Relaxed surfaces of CaZnBa (P4/nmm)

Miller indices refer to the conventional cell with roughly a = 3.9 Å, c = 14.1 Å. A slab's termination, or an adsorbate's site, needn't be the most stable one. Unless it was free, the lattice is the bulk crystal's, which may come from another functional.

A (001) slab with N added as an adsorbate (Ba8Ca8NZn8), relaxed in RPBE with the first 12 atoms held:
25
Lattice="7.8435 0 0 0 7.8435 0 0 0 26.1429" pbc="T T F"
Ba 0.98 0.98 6.556
Ba 4.902 0.98 6.556
Ba 0.98 4.902 6.556
Ba 4.902 4.902 6.556
Zn 2.941 2.941 8.629
Zn 6.863 2.941 8.629
Zn 2.941 6.863 8.629
Zn 6.863 6.863 8.629
Ca 0.98 0.98 10.337
Ca 4.902 0.98 10.337
Ca 0.98 4.902 10.337
Ca 4.902 4.902 10.337
Ca 2.94 2.943 13.295
Ca 6.864 2.943 13.295
Ca 2.94 6.862 13.295
Ca 6.864 6.862 13.295
Zn 4.902 0.98 14.946
Zn 0.98 0.98 14.964
Zn 0.98 4.902 15.01
Zn 4.902 4.902 14.964
N 0.98 4.902 17.083
Ba 2.827 3.056 17.184
Ba 6.977 3.056 17.184
Ba 2.827 6.749 17.184
Ba 6.977 6.749 17.184
